Relaxed point defects in Ba2ScO4 (I4/mmm)

Each is one defect in a periodic cell, named by the atoms that it adds and removes. Nearby atoms may have rearranged, and its site needn't be the most stable one. Unless it was free, the lattice is the bulk crystal's, which may come from another functional.

One O vacancy (Ba14O27Sc7, net moment 5 μB), relaxed in r2SCAN:
48
Lattice="8.3505 -4.1753 0 2.0876 6.2629 -6.6686 4.1753 12.5258 0" pbc="T T T"
O 6.263 4.175 -6.653
Sc 6.221 6.284 -6.658
O 4.174 10.448 -6.663
O 12.527 10.428 -6.663
Sc 10.48 14.593 -6.658
Sc 10.431 6.222 -6.644
Sc 6.27 14.654 -6.644
O 10.44 4.126 -6.475
O 4.12 6.267 -6.452
O 12.581 14.609 -6.452
O 6.261 16.751 -6.475
Ba 4.265 4.072 -4.777
Ba 8.261 4.279 -4.777
Ba 8.366 8.364 -4.772
Ba 4.289 8.461 -4.779
Ba 12.412 12.415 -4.779
Ba 8.335 12.512 -4.772
Ba 4.175 12.526 -4.747
O 6.251 10.42 -4.557
O 10.45 10.456 -4.557
O 6.154 2.08 -4.526
O 6.371 6.27 -4.526
O 10.409 6.337 -4.529
O 6.292 14.54 -4.529
O 8.444 4.06 -2.161
O 4.082 4.291 -2.161
O 4.175 12.526 -2.155
O 8.378 -0.011 -2.116
O 4.148 8.361 -2.116
O 8.422 8.408 -2.108
O 8.279 12.468 -2.108
Ba 2.102 2.111 -1.909
Ba 6.273 2.06 -1.892
Ba 10.424 6.239 -1.909
Ba 6.253 6.29 -1.892
Ba 6.307 10.431 -1.901
Ba 10.394 10.445 -1.901
Ba 2.088 6.263 -1.758
Sc 4.175 12.526 -0.207
O 6.263 4.175 -0.06
O 6.247 -0.004 -0.03
O 4.162 2.097 -0.045
O 8.358 2.068 0
Sc 4.195 4.179 -0.022
Sc 8.331 4.171 -0.022
O 4.168 6.282 0
O 8.364 6.254 -0.045
O 6.279 8.355 -0.03
